Relaxed point defects in KAc5Se8 (I-4)

Each is one defect in a periodic cell, named by the atoms that it adds and removes. Nearby atoms may have rearranged, and its site needn't be the most stable one. Unless it was free, the lattice is the bulk crystal's, which may come from another functional.

Se in place of one K atom (Ac20K3Se33, charge -2, atomic moments summing to 0.6 μB), relaxed in r2SCAN+rVV10:
56
Lattice="0 9.4019 -9.3441 9.4019 0 -9.3441 -9.4019 0 -9.3441" pbc="T T T"
Se -0.715 7.676 -25.117
Ac -1.273 6.968 -22.12
Se 1.637 8.716 -21.613
Ac 4.656 9.392 -21.086
Ac -4.709 9.353 -21.05
Se -4.028 6.356 -20.503
Ac 2.348 6.093 -19.875
Se 0.463 1.081 -19.29
Se -0.776 6.449 -19.129
Se 0.781 3.698 -18.996
Se 3.089 8.698 -18.26
Se -6.226 8.529 -18.236
Ac 3.161 2.18 -17.626
Ac -3.462 7.019 -17.525
Ac 5.993 7.047 -17.494
Se -2.98 3.949 -16.901
Se -6.382 5.341 -16.883
Se 3.095 5.417 -16.883
Ac 0.01 4.797 -16.252
Se 0.638 1.739 -15.741
Se -0.73 7.757 -15.743
Ac -2.354 1.181 -15.261
Ac -7.07 8.134 -15.265
Ac 2.405 8.137 -15.273
Se 3.906 1.555 -14.553
Se -5.419 1.546 -14.482
Se -4.026 7.767 -14.526
Se 5.443 7.789 -14.489
K 4.725 4.641 -14.012
K -4.716 4.667 -14.011
Se 7.831 3.898 -13.467
Se -1.606 3.979 -13.507
Se -7.82 5.414 -13.51
Se 1.609 5.381 -13.547
Ac 1.225 2.377 -12.793
Ac -8.179 2.283 -12.674
Ac -1.213 7.026 -12.74
Se 1.745 8.574 -12.352
Se -1.691 0.693 -12.244
Se -5.418 3.003 -11.14
Se 4.046 2.989 -11.128
Se -3.984 6.385 -11.137
Ac -2.352 3.443 -10.517
Ac 2.315 5.951 -10.526
Ac 7.272 3.127 -10.448
Se 0.74 3.108 -9.782
Se -0.725 6.252 -9.759
K -0.023 0.056 -9.317
Se 6.221 0.649 -8.868
Se -3.162 0.705 -8.919
Ac 3.484 2.308 -8.152
Se -2.988 3.986 -7.531
Ac 0.006 4.66 -6.946
Se 0.718 1.659 -6.4
Ac -2.435 1.218 -5.949
Se -1.846 0.593 -3.043

Se in place of one Ac atom (Ac19K4Se33, charge +1), relaxed in r2SCAN+rVV10:
56
Lattice="0 9.4019 -9.3441 9.4019 0 -9.3441 -9.4019 0 -9.3441" pbc="T T T"
Se -0.689 7.785 -25.153
Ac -1.218 7.025 -22.148
Se 1.626 8.571 -21.571
Ac -4.697 9.346 -21.015
Se -3.994 6.375 -20.439
Ac 2.352 5.933 -19.932
Se 0.749 3.022 -19.074
Se -0.73 6.246 -19.146
Se 3.143 8.681 -18.296
Se -6.348 8.695 -18.232
Ac 5.947 7.049 -17.527
Ac -3.475 7.085 -17.46
Se 3.016 5.419 -16.872
Se -2.997 3.99 -16.804
Se -6.318 5.421 -16.757
Ac 0.005 4.8 -16.479
Se -0.735 7.741 -15.788
Se 0.723 1.844 -15.71
Ac 2.388 8.276 -15.408
Ac -2.425 1.13 -15.213
Ac -7.025 8.172 -15.155
Se 3.938 1.594 -14.507
Se 5.387 7.774 -14.516
Se -5.456 1.543 -14.428
Se -3.989 7.845 -14.449
K -4.678 4.671 -13.974
K 4.633 4.674 -13.946
Se 0.97 3.019 -13.592
Se -1.315 3.908 -13.627
Se -7.822 5.325 -13.553
Se 7.801 3.956 -13.537
Se 1.57 5.863 -13.383
Ac -8.188 2.397 -12.801
Ac -1.372 7.108 -12.774
Se 1.665 8.208 -12.339
Se -1.791 0.651 -12.237
Ac 4.538 0.097 -11.708
Se -4.001 6.378 -11.172
Se -5.358 2.999 -11.149
Se 4.048 3.067 -11.042
Ac -2.184 3.36 -10.491
Ac 7.059 3.462 -10.512
Ac 2.364 5.726 -10.358
Se -0.737 6.226 -9.822
Se 0.786 3.108 -9.639
K 0.034 0.014 -9.469
K -0.038 9.306 -9.395
Se -3.103 0.703 -8.867
Se 6.293 0.711 -8.865
Ac -5.848 2.34 -8.163
Ac 3.479 2.343 -8.121
Se -3.019 3.981 -7.561
Ac -0.004 4.695 -6.975
Se 0.712 1.664 -6.411
Ac -2.383 1.239 -5.864
Se -1.651 0.709 -2.858

Se in place of one Ac atom (Ac19K4Se33, charge +3), loosely relaxed in r2SCAN+rVV10:
56
Lattice="0 9.4019 -9.3441 9.4019 0 -9.3441 -9.4019 0 -9.3441" pbc="T T T"
Se -0.79 7.75 -25.165
Ac -1.347 7.045 -22.162
Se 1.559 9.048 -21.843
Ac -4.762 9.368 -21.043
Se -4.038 6.338 -20.513
Ac 2.386 5.784 -19.756
Se -0.7 6.284 -19.192
Se 0.748 3.017 -18.98
Se 3.052 8.616 -18.324
Se -6.305 8.66 -18.259
Ac -3.468 7.096 -17.594
Ac 5.912 7.023 -17.495
Se -3.016 4 -16.808
Se -6.33 5.403 -16.844
Se 3.013 5.356 -16.724
Ac -0.037 4.779 -16.437
Se -0.759 7.739 -15.768
Se 0.855 1.751 -15.658
Ac -7.172 8.033 -15.357
Ac 2.353 8.286 -15.319
Ac -2.401 1.142 -15.218
Se -4.016 8.199 -14.605
Se 4.131 0.975 -14.467
Se 5.34 7.763 -14.509
Se -5.403 1.606 -14.44
K 4.628 4.556 -13.965
K -4.709 4.774 -13.987
Se 7.856 3.984 -13.553
Se -1.286 4.206 -13.565
Se 0.947 5.056 -13.426
Se -7.822 5.589 -13.402
Se 1.532 1.901 -13.32
Ac -8.157 2.384 -12.742
Ac -1.242 7.242 -12.68
Se -1.853 0.716 -12.263
Se 1.658 8.524 -12.311
Ac 4.674 0.044 -11.53
Se -4.002 6.408 -11.201
Se -5.377 3.042 -11.108
Se 4.028 3.014 -11.107
Ac -2.159 3.391 -10.514
Ac 7.055 3.484 -10.513
Ac 2.287 5.753 -10.491
Se -0.751 6.255 -9.771
Se 0.783 3.124 -9.624
K 0.009 0.041 -9.486
K -0.019 9.339 -9.386
Se -3.092 0.718 -8.887
Se 6.278 0.696 -8.847
Ac -5.814 2.281 -8.176
Ac 3.487 2.343 -8.14
Se -3.027 3.959 -7.544
Ac 0.004 4.703 -6.985
Se 0.829 1.695 -6.395
Ac -2.144 1.303 -5.957
Se -1.695 0.813 -2.858

Se in place of one Ac atom (Ac19K4Se33, charge -1), loosely relaxed in r2SCAN+rVV10:
56
Lattice="0 9.4019 -9.3441 9.4019 0 -9.3441 -9.4019 0 -9.3441" pbc="T T T"
Se -0.712 7.671 -25.18
Ac -1.236 7.06 -22.164
Se 1.718 8.709 -21.564
Ac 4.729 9.401 -21.029
Se -3.991 6.427 -20.474
Ac -2.308 3.563 -19.884
Ac 2.259 5.923 -19.771
Se -0.754 6.349 -19.222
Se 0.666 3.119 -19.101
Se -6.238 8.675 -18.224
Se 3.117 8.667 -18.239
Ac 5.914 7.068 -17.49
Ac -3.305 7.279 -17.523
Ac 3.337 2.387 -17.415
Se -3.389 4.287 -16.885
Se -6.338 5.352 -16.913
Se 3.178 5.432 -16.882
Se -1.086 3.881 -16.252
Se -0.719 7.922 -15.823
Se 0.82 1.417 -15.747
Ac 2.323 8.019 -15.258
Ac -2.281 1.117 -15.243
Ac -6.98 8.135 -15.209
Se -5.401 1.551 -14.485
Se 4.042 1.588 -14.45
Se -3.949 7.814 -14.471
Se 5.445 7.813 -14.464
K 4.699 4.718 -13.997
K -4.779 4.702 -13.948
Se -1.606 3.893 -13.817
Se 7.814 3.983 -13.528
Se -7.833 5.443 -13.518
Se 1.569 5.427 -13.476
Ac 1.309 2.385 -12.892
Ac -1.178 7.068 -12.923
Ac -8.172 2.377 -12.796
Se -1.67 0.764 -12.211
Se 1.687 8.708 -12.246
Ac -4.712 0.036 -11.703
Se -3.975 6.365 -11.157
Se -5.456 3.039 -11.091
Se 4.02 3.02 -11.103
Ac -2.354 3.513 -10.498
Ac 2.352 5.946 -10.549
Se 0.711 3.132 -9.855
Se -0.737 6.284 -9.856
K 0.008 0.043 -9.375
K 0.013 9.389 -9.348
Se 6.286 0.811 -8.861
Se -3.131 0.864 -8.914
Ac 3.406 2.254 -8.137
Se -2.949 4.014 -7.553
Ac 0.034 4.716 -7.013
Se 0.742 1.752 -6.449
Ac -2.327 1.264 -5.872
Se -1.657 0.711 -2.87

Se in place of one Ac atom (Ac19K4Se33, charge -3), loosely relaxed in r2SCAN+rVV10:
56
Lattice="0 9.4019 -9.3441 9.4019 0 -9.3441 -9.4019 0 -9.3441" pbc="T T T"
Se -0.715 7.703 -25.167
Ac -1.251 7.047 -22.189
Se 1.714 8.743 -21.578
Se -3.982 6.417 -20.446
Ac 2.269 5.93 -19.791
Ac -2.223 3.514 -19.737
Se 0.866 3.089 -19.319
Se -0.718 6.388 -19.267
K 0.009 0.03 -18.685
Se -6.224 8.675 -18.223
Se 3.071 8.667 -18.216
Ac 5.912 7.073 -17.455
Ac -3.271 7.186 -17.486
Ac 3.373 2.396 -17.437
Se -1.211 3.743 -16.895
Se -6.437 5.383 -16.882
Se 3.159 5.43 -16.88
Se -3.55 4.21 -16.813
Se 0.842 1.457 -15.777
Se -0.717 7.882 -15.803
Ac -2.263 1.386 -15.259
Ac 2.316 8.014 -15.242
Ac -7.001 8.163 -15.216
Se -5.422 1.553 -14.498
Se 4.037 1.604 -14.456
Se -3.968 7.816 -14.47
Se 5.427 7.836 -14.463
K 4.735 4.711 -13.966
K -4.737 4.719 -13.881
Se 7.842 3.955 -13.503
Se 1.631 5.448 -13.465
Se -7.815 5.46 -13.523
Se -1.638 3.977 -13.404
Ac -8.106 2.369 -12.865
Ac 1.226 2.449 -12.906
Ac -1.196 6.973 -12.904
Se -1.665 0.704 -12.244
Se 1.698 8.712 -12.236
Ac -4.687 0.019 -11.708
Ac 4.716 0.024 -11.68
Se -5.345 3.006 -11.116
Se 4.024 3.029 -11.104
Se -4.009 6.423 -11.104
Ac -2.325 3.482 -10.499
Ac 2.356 5.962 -10.526
Se 0.736 3.139 -9.835
Se -0.727 6.309 -9.819
K 0.002 0.044 -9.387
Se 6.227 0.743 -8.85
Se -3.109 0.797 -8.884
Ac 3.385 2.27 -8.158
Se -2.984 4.004 -7.501
Ac -0.012 4.725 -6.996
Se 0.706 1.73 -6.495
Ac -2.334 1.239 -5.85
Se -1.665 0.686 -2.857

Se in place of one Ac atom (Ac19K4Se33, charge -5), relaxed in r2SCAN+rVV10:
56
Lattice="0 9.4019 -9.3441 9.4019 0 -9.3441 -9.4019 0 -9.3441" pbc="T T T"
Se -0.706 7.706 -25.19
Ac -1.27 7.074 -22.268
Se 1.763 8.752 -21.606
Ac -4.625 9.378 -21.031
Se -3.92 6.392 -20.334
Ac 2.316 5.885 -19.798
Ac -2.135 3.567 -19.526
Se 0.887 3.016 -19.371
Se -0.588 6.514 -19.433
Se -6.274 8.718 -18.259
Se 3.112 8.632 -18.224
Ac 3.359 2.361 -17.455
Ac 5.949 7.097 -17.43
Ac -2.898 6.771 -17.301
Se -3.931 3.939 -16.99
Se 3.209 5.403 -16.886
Se -6.688 5.476 -16.863
Se -0.855 4.427 -16.801
Se 0.85 1.467 -15.796
Se -0.608 7.997 -15.709
Ac -2.184 1.936 -15.478
Ac -7.012 8.149 -15.272
Ac 2.4 7.948 -15.227
Se -5.436 1.482 -14.517
Se 4.04 1.577 -14.476
Se -3.934 7.772 -14.487
Se 5.4 7.707 -14.417
K -4.768 4.691 -13.952
K 4.744 4.638 -13.901
Se 7.823 3.954 -13.451
Se -7.814 5.444 -13.494
Se 1.659 5.429 -13.428
Se -1.636 4.082 -13.317
Ac -8.105 2.343 -12.908
Ac 1.23 2.425 -12.909
Ac -1.147 7.025 -12.856
Se -1.68 0.771 -12.39
Se 1.728 8.695 -12.245
Ac 4.749 0.037 -11.674
Se -5.335 2.971 -11.146
Se 3.99 2.99 -11.103
Se -4 6.421 -11.093
Ac -2.354 3.435 -10.48
Ac 2.389 5.987 -10.483
Se 0.68 3.143 -9.871
Se -0.738 6.292 -9.818
K 0.008 0.063 -9.418
K 0.027 9.395 -9.366
Se -3.089 0.671 -8.868
Se 6.331 0.701 -8.866
Ac 3.21 2.241 -8.172
Se -3.032 3.968 -7.514
Ac -0.094 4.723 -6.964
Se 0.632 1.758 -6.503
Ac -2.367 1.22 -5.878
Se -1.651 0.698 -2.874

Se in place of one Ac atom (Ac19K4Se33, charge +2, atomic moments summing to 0.6 μB), relaxed in r2SCAN+rVV10:
56
Lattice="0 9.4019 -9.3441 9.4019 0 -9.3441 -9.4019 0 -9.3441" pbc="T T T"
Se -0.735 7.751 -25.163
Ac -1.335 7.047 -22.169
Se 1.507 8.983 -21.832
Ac -4.781 9.355 -21.033
Se -4.025 6.354 -20.481
Ac 2.396 5.802 -19.761
Se -0.694 6.273 -19.187
Se 0.762 3.012 -18.977
Se 3.066 8.646 -18.35
Se -6.306 8.67 -18.261
Ac 5.937 7.044 -17.514
Ac -3.461 7.09 -17.524
Se -3.007 3.983 -16.811
Se -6.341 5.416 -16.849
Se 3.013 5.382 -16.723
Ac -0.025 4.763 -16.428
Se -0.707 7.743 -15.797
Se 0.846 1.748 -15.604
Ac -7.054 8.107 -15.321
Ac 2.368 8.308 -15.338
Ac -2.383 1.126 -15.221
Se 4.179 1.287 -14.569
Se -5.394 1.601 -14.455
Se 5.354 7.76 -14.521
Se -3.99 7.947 -14.497
K 4.628 4.563 -13.962
K -4.711 4.756 -13.981
Se 7.866 3.982 -13.553
Se -1.346 4.2 -13.582
Se 0.9 5.019 -13.4
Se -7.81 5.58 -13.406
Se 1.318 1.853 -13.211
Ac -8.154 2.379 -12.755
Ac -1.302 7.229 -12.732
Se 1.657 8.495 -12.331
Se -1.9 0.689 -12.247
Ac 4.645 0.081 -11.664
Se -4.021 6.422 -11.174
Se -5.368 3.046 -11.117
Se 4.06 3.045 -11.09
Ac -2.162 3.385 -10.512
Ac 7.065 3.484 -10.508
Ac 2.291 5.75 -10.495
Se -0.751 6.256 -9.799
Se 0.789 3.111 -9.649
K 0.004 0.03 -9.473
K -0.012 9.331 -9.39
Se -3.09 0.707 -8.888
Se 6.28 0.697 -8.865
Ac 3.497 2.348 -8.155
Ac -5.804 2.299 -8.149
Se -3.003 3.973 -7.559
Ac 0.011 4.712 -6.991
Se 0.818 1.712 -6.4
Ac -2.192 1.257 -5.942
Se -1.682 0.807 -2.855

Se in place of one Ac atom (Ac19K4Se33, charge +4, atomic moments summing to 0.6 μB), loosely relaxed in r2SCAN+rVV10:
56
Lattice="0 9.4019 -9.3441 9.4019 0 -9.3441 -9.4019 0 -9.3441" pbc="T T T"
Se -0.799 7.753 -25.183
Ac -1.341 7.023 -22.172
Se 1.542 8.892 -21.816
Ac -4.765 9.368 -21.058
Se -4.036 6.317 -20.512
Ac 2.377 5.821 -19.769
Se -0.71 6.264 -19.178
Se 0.757 3.008 -18.968
K 0.005 9.399 -18.806
Se 3.071 8.646 -18.312
Se -6.304 8.681 -18.27
Ac -3.469 7.093 -17.605
Ac 5.906 7.036 -17.512
Se -6.343 5.417 -16.863
Se -3.021 4.002 -16.822
Se 3.012 5.374 -16.732
Ac -0.03 4.759 -16.414
Se -0.784 7.722 -15.737
Se 0.906 1.754 -15.426
Ac -7.2 8.062 -15.386
Ac 2.358 8.294 -15.328
Ac -2.393 1.143 -15.216
Se 4.234 1.006 -14.555
Se -4.078 8.27 -14.581
Se 5.345 7.772 -14.518
Se -5.397 1.605 -14.438
K 4.661 4.588 -14.001
K -4.727 4.772 -13.992
Se 7.871 3.974 -13.57
Se -1.371 4.233 -13.578
Se 0.898 4.966 -13.384
Se -7.822 5.594 -13.426
Se 1.373 1.822 -13.007
Ac -8.15 2.388 -12.748
Ac -1.227 7.248 -12.651
Se -1.841 0.688 -12.251
Se 1.659 8.524 -12.317
Ac 4.653 0.073 -11.541
Se -4.009 6.455 -11.225
Se -5.362 3.062 -11.129
Se 3.983 3.09 -11.148
Ac -2.163 3.371 -10.538
Ac 7.091 3.476 -10.512
Ac 2.286 5.792 -10.503
Se -0.742 6.207 -9.761
Se 0.865 3.045 -9.744
K -0.025 9.335 -9.393
Se -3.09 0.713 -8.906
Se 6.283 0.721 -8.868
Ac -5.797 2.303 -8.207
Ac 3.528 2.354 -8.123
Se -3.013 3.961 -7.572
Ac 0.007 4.714 -6.986
Se 0.858 1.73 -6.443
Ac -2.1 1.302 -5.987
Se -1.71 0.816 -2.874

Se in place of one Ac atom (Ac19K4Se33, charge -2, atomic moments summing to 0.6 μB), loosely relaxed in r2SCAN+rVV10:
56
Lattice="0 9.4019 -9.3441 9.4019 0 -9.3441 -9.4019 0 -9.3441" pbc="T T T"
Se -0.706 7.701 -25.167
Ac -1.249 7.054 -22.18
Se 1.71 8.738 -21.574
Se -3.99 6.424 -20.458
Ac -2.295 3.526 -19.835
Ac 2.274 5.955 -19.786
Se -0.735 6.349 -19.257
Se 0.818 3.098 -19.179
K 0.009 0.001 -18.678
Se -6.228 8.677 -18.214
Se 3.084 8.672 -18.223
Ac 5.914 7.072 -17.46
Ac -3.288 7.227 -17.504
Ac 3.403 2.391 -17.385
Se -1.092 3.712 -16.85
Se -3.445 4.224 -16.886
Se -6.375 5.366 -16.881
Se 3.164 5.434 -16.882
Se 0.846 1.453 -15.765
Se -0.717 7.894 -15.817
Ac -2.265 1.307 -15.245
Ac 2.321 8.014 -15.246
Ac -6.983 8.151 -15.207
Se -5.419 1.571 -14.479
Se -3.957 7.815 -14.473
Se 5.438 7.85 -14.464
Se 4.045 1.599 -14.427
K 4.722 4.727 -13.979
K -4.742 4.712 -13.914
Se -1.642 3.951 -13.479
Se 7.827 3.964 -13.513
Se -7.825 5.449 -13.521
Se 1.618 5.448 -13.463
Ac -8.162 2.37 -12.851
Ac 1.23 2.444 -12.892
Ac -1.195 6.972 -12.921
Se -1.675 0.707 -12.224
Se 1.685 8.72 -12.237
Ac -4.71 0.025 -11.701
Ac 4.722 0.01 -11.68
Se -5.465 3.03 -11.084
Se 4.015 3.029 -11.104
Se -4.003 6.404 -11.116
Ac -2.342 3.496 -10.525
Ac 2.355 5.962 -10.528
Se 0.724 3.139 -9.832
Se -0.733 6.3 -9.828
K -0.001 0.038 -9.384
Se -3.122 0.829 -8.901
Se 6.244 0.765 -8.859
Ac 3.397 2.265 -8.145
Se -2.969 4.007 -7.512
Ac 0.004 4.725 -7.013
Se 0.719 1.743 -6.469
Ac -2.331 1.242 -5.858
Se -1.654 0.697 -2.859

Se in place of one Ac atom (Ac19K4Se33, charge -4, atomic moments summing to 0.6 μB), relaxed in r2SCAN+rVV10:
56
Lattice="0 9.4019 -9.3441 9.4019 0 -9.3441 -9.4019 0 -9.3441" pbc="T T T"
Se -0.7 7.708 -25.194
Ac -1.249 7.063 -22.246
Se 1.753 8.75 -21.602
Ac -4.643 9.389 -21.025
Se -3.933 6.39 -20.378
Ac 2.315 5.911 -19.808
Ac -2.19 3.533 -19.635
Se -0.614 6.479 -19.379
Se 0.872 3.067 -19.343
Se -6.239 8.696 -18.242
Se 3.115 8.659 -18.223
Ac 3.364 2.376 -17.449
Ac -3.021 6.928 -17.386
Ac 5.938 7.089 -17.446
Se -1.077 4.215 -16.865
Se -6.607 5.438 -16.88
Se 3.177 5.418 -16.886
Se -3.792 4.029 -16.838
Se 0.839 1.473 -15.788
Se -0.633 7.937 -15.751
Ac -2.232 1.677 -15.365
Ac -7.001 8.149 -15.261
Ac 2.381 7.99 -15.233
Se -5.431 1.512 -14.49
Se 4.047 1.59 -14.472
Se -3.935 7.788 -14.491
Se 5.426 7.781 -14.443
K -4.755 4.712 -13.899
K 4.743 4.681 -13.939
Se 7.826 3.951 -13.477
Se -7.816 5.45 -13.51
Se -1.633 4.034 -13.365
Se 1.653 5.44 -13.449
Ac -8.107 2.356 -12.88
Ac 1.24 2.437 -12.912
Ac -1.16 7 -12.878
Se -1.665 0.741 -12.33
Se 1.722 8.703 -12.241
Ac 4.739 0.031 -11.684
Se -5.334 2.979 -11.127
Se 4.02 3.008 -11.099
Se -3.992 6.425 -11.106
Ac -2.332 3.444 -10.493
Ac 2.373 5.982 -10.501
Se 0.712 3.138 -9.859
Se -0.734 6.295 -9.823
K -9.371 0.011 -9.362
K 0.027 0.059 -9.407
Se -3.081 0.692 -8.871
Se 6.303 0.733 -8.856
Ac 3.298 2.272 -8.156
Se -3.016 3.976 -7.519
Ac -0.059 4.717 -6.98
Se 0.678 1.741 -6.496
Ac -2.345 1.222 -5.876
Se -1.654 0.691 -2.872

K in place of one Se atom (Ac20K5Se31, charge +1, atomic moments summing to 0.8 μB), loosely relaxed in r2SCAN+rVV10:
56
Lattice="0 9.4019 -9.3441 9.4019 0 -9.3441 -9.4019 0 -9.3441" pbc="T T T"
Se -0.74 7.789 -25.138
Ac -1.26 7.082 -22.113
Se 1.646 8.745 -21.552
Se -3.937 6.368 -20.473
Ac 2.33 5.943 -19.897
Se 0.692 3.111 -19.157
Se -0.747 6.217 -19.146
K -0.083 9.149 -18.654
Se -6.261 8.67 -18.216
Se 3.099 8.769 -18.208
Ac 3.465 2.334 -17.483
Ac -3.481 7.086 -17.465
Ac 5.898 7.074 -17.45
Se -6.509 5.312 -16.993
Se -3.008 4.024 -16.895
Se 3.048 5.433 -16.921
Ac -0.001 4.73 -16.391
Se 0.697 1.667 -15.907
Se -0.732 7.748 -15.784
Ac -2.343 1.241 -15.189
Ac -7.026 8.188 -15.218
Ac 2.366 8.18 -15.224
Se 3.962 1.603 -14.458
Se -3.998 7.833 -14.462
Se 5.408 7.821 -14.466
Se -5.429 1.557 -14.343
K -4.749 4.743 -14.035
K 4.691 4.706 -14.023
Se -1.617 4 -13.646
Se 1.577 5.473 -13.623
Se 7.782 3.981 -13.514
Se -7.838 5.473 -13.523
Ac 1.169 2.405 -13.016
Ac -8.207 2.358 -12.794
Ac -1.203 6.996 -12.793
Se -1.668 0.723 -12.2
Se 1.632 8.716 -12.235
Ac -4.7 0.006 -11.676
Ac 4.656 0.048 -11.65
Se -5.494 3.056 -11.148
Se -3.968 6.425 -11.109
Se 3.689 3.029 -10.977
Ac -2.515 3.5 -10.7
Ac 2.427 6.048 -10.67
Ac 7.036 3.465 -10.551
Se -0.574 5.871 -9.793
K 0.787 2.7 -9.511
K 0.001 9.302 -9.375
Se 6.355 0.708 -8.898
Se -3.101 0.754 -8.896
Ac 3.809 2.312 -7.903
Se -2.998 3.984 -7.589
Ac -0.079 4.833 -6.773
Se 0.716 1.78 -6.545
Ac -2.383 1.241 -5.888
Se -1.702 0.699 -2.889

K in place of one Se atom (Ac20K5Se31, charge +3), loosely relaxed in r2SCAN+rVV10:
56
Lattice="0 9.4019 -9.3441 9.4019 0 -9.3441 -9.4019 0 -9.3441" pbc="T T T"
Se -0.743 7.786 -25.172
Ac -1.224 7.083 -22.127
Se 1.645 8.772 -21.551
Se -3.923 6.378 -20.479
Ac 2.329 5.947 -19.889
Se 0.685 3.103 -19.162
Se -0.768 6.17 -19.156
K -0.07 9.025 -18.597
Se -6.236 8.696 -18.222
Se 3.104 8.764 -18.188
Ac 3.457 2.353 -17.472
Ac -3.482 7.085 -17.45
Ac 5.849 7.085 -17.417
Se -6.465 5.361 -16.957
Se -3.011 4.007 -16.869
Se 3.048 5.451 -16.902
Ac 0.008 4.746 -16.394
Se 0.71 1.657 -15.941
Se -0.723 7.745 -15.767
Ac -2.326 1.229 -15.173
Ac -7.01 8.174 -15.218
Ac 2.369 8.177 -15.197
Se 3.975 1.612 -14.456
Se -5.412 1.576 -14.357
Se -3.981 7.856 -14.449
Se 5.446 7.864 -14.417
K 4.709 4.723 -14.012
K -4.735 4.764 -14.033
Se -1.584 3.985 -13.595
Se 1.597 5.468 -13.589
Se 7.789 3.989 -13.521
Se -7.839 5.486 -13.517
Ac 1.236 2.412 -13.122
Ac -8.229 2.375 -12.831
Ac -1.195 7.015 -12.801
Se 1.663 8.728 -12.214
Se -1.582 0.817 -12.132
Ac -4.68 0.012 -11.66
Ac 4.66 0.053 -11.64
Se -5.569 3.055 -11.159
Se -3.951 6.446 -11.091
Se 3.531 3.024 -10.953
Ac -2.684 3.536 -10.677
Ac 2.481 6.085 -10.612
Ac 7.06 3.439 -10.541
Se -0.481 5.64 -9.898
K 0.549 2.471 -9.696
K -0.001 9.301 -9.386
Se 6.325 0.726 -8.863
Se -3.079 0.781 -8.914
Ac 3.749 2.356 -7.921
Se -3.004 4.006 -7.584
Ac -0.058 4.842 -6.794
Se 0.73 1.809 -6.635
Ac -2.376 1.256 -5.883
Se -1.695 0.707 -2.885

K in place of one Se atom (Ac20K5Se31, charge -1), loosely relaxed in r2SCAN+rVV10:
56
Lattice="0 9.4019 -9.3441 9.4019 0 -9.3441 -9.4019 0 -9.3441" pbc="T T T"
Se -0.733 7.802 -25.145
Ac -1.275 7.089 -22.122
Se 1.652 8.719 -21.561
Ac -4.702 9.396 -21.028
Se -3.926 6.358 -20.472
Ac 2.327 5.947 -19.901
Se 0.674 3.116 -19.154
Se -0.73 6.246 -19.143
K -0.081 9.19 -18.676
Se -6.263 8.668 -18.207
Se 3.105 8.771 -18.21
Ac 3.461 2.325 -17.487
Ac -3.474 7.081 -17.464
Ac 5.918 7.088 -17.464
Se -6.513 5.322 -16.976
Se -2.997 4.03 -16.879
Se 3.045 5.42 -16.93
Ac -0.003 4.721 -16.382
Se 0.698 1.662 -15.899
Se -0.734 7.755 -15.787
Ac -2.34 1.27 -15.187
Ac -7.031 8.187 -15.227
Ac 2.365 8.183 -15.232
Se 3.978 1.595 -14.464
Se -4.003 7.819 -14.458
Se 5.387 7.792 -14.488
Se -5.433 1.545 -14.342
K -4.742 4.725 -14.031
K 4.687 4.694 -14.027
Se -1.598 4 -13.617
Se 1.574 5.461 -13.614
Se 7.785 3.977 -13.499
Se -7.826 5.455 -13.524
Ac 1.182 2.359 -13.01
Ac -8.207 2.339 -12.782
Ac -1.199 6.998 -12.776
Se 1.629 8.708 -12.252
Se -1.677 0.728 -12.199
Ac 4.66 0.064 -11.652
Se -5.496 3.046 -11.151
Se -3.982 6.41 -11.111
Se 3.729 3.033 -11.022
Ac -2.533 3.512 -10.694
Ac 2.435 6.046 -10.684
Ac 6.979 3.474 -10.554
Se -0.602 5.95 -9.783
K 0.809 2.762 -9.503
K -0.002 9.306 -9.378
Se -3.115 0.746 -8.875
Se 6.358 0.726 -8.913
Ac 3.813 2.316 -7.9
Se -3.006 3.98 -7.58
Ac -0.095 4.826 -6.765
Se 0.723 1.756 -6.524
Ac -2.368 1.237 -5.887
Se -1.698 0.684 -2.896

K in place of one Se atom (Ac20K5Se31, charge +2, atomic moments summing to 0.4 μB), loosely relaxed in r2SCAN+rVV10:
56
Lattice="0 9.4019 -9.3441 9.4019 0 -9.3441 -9.4019 0 -9.3441" pbc="T T T"
Se -0.742 7.777 -25.168
Ac -1.245 7.074 -22.136
Se 1.634 8.751 -21.541
Se -3.93 6.383 -20.488
Ac 2.336 5.944 -19.889
Se 0.683 3.104 -19.156
Se -0.754 6.202 -19.156
K -0.087 9.138 -18.646
Se -6.251 8.679 -18.211
Se 3.095 8.768 -18.2
Ac 3.463 2.349 -17.482
Ac -3.478 7.081 -17.464
Ac 5.875 7.059 -17.435
Se -6.49 5.335 -16.969
Se -3.02 4.011 -16.889
Se 3.034 5.442 -16.91
Ac -0.004 4.733 -16.398
Se 0.701 1.663 -15.922
Se -0.728 7.741 -15.788
Ac -2.321 1.212 -15.19
Ac -7.03 8.19 -15.201
Ac 2.362 8.176 -15.208
Se 3.966 1.614 -14.464
Se -3.997 7.841 -14.47
Se 5.415 7.838 -14.457
Se -5.411 1.574 -14.358
K 4.695 4.713 -14.021
K -4.745 4.752 -14.027
Se -1.613 4.001 -13.646
Se 1.584 5.463 -13.588
Se 7.781 3.985 -13.511
Se -7.834 5.476 -13.518
Ac 1.151 2.398 -13.04
Ac -8.223 2.373 -12.797
Ac -1.21 7.01 -12.807
Se -1.677 0.722 -12.21
Se 1.653 8.725 -12.222
Ac -4.676 0.035 -11.666
Ac 4.648 0.042 -11.666
Se -5.53 3.043 -11.148
Se -3.944 6.434 -11.103
Se 3.648 3.034 -10.965
Ac -2.551 3.497 -10.706
Ac 2.464 6.09 -10.621
Ac 7.044 3.456 -10.546
Se -0.519 5.791 -9.839
K 0.775 2.635 -9.545
K -0.008 9.292 -9.382
Se 6.327 0.716 -8.89
Se -3.097 0.751 -8.892
Ac 3.778 2.337 -7.914
Se -2.986 3.985 -7.592
Ac -0.07 4.835 -6.773
Se 0.735 1.786 -6.56
Ac -2.381 1.245 -5.875
Se -1.703 0.707 -2.876
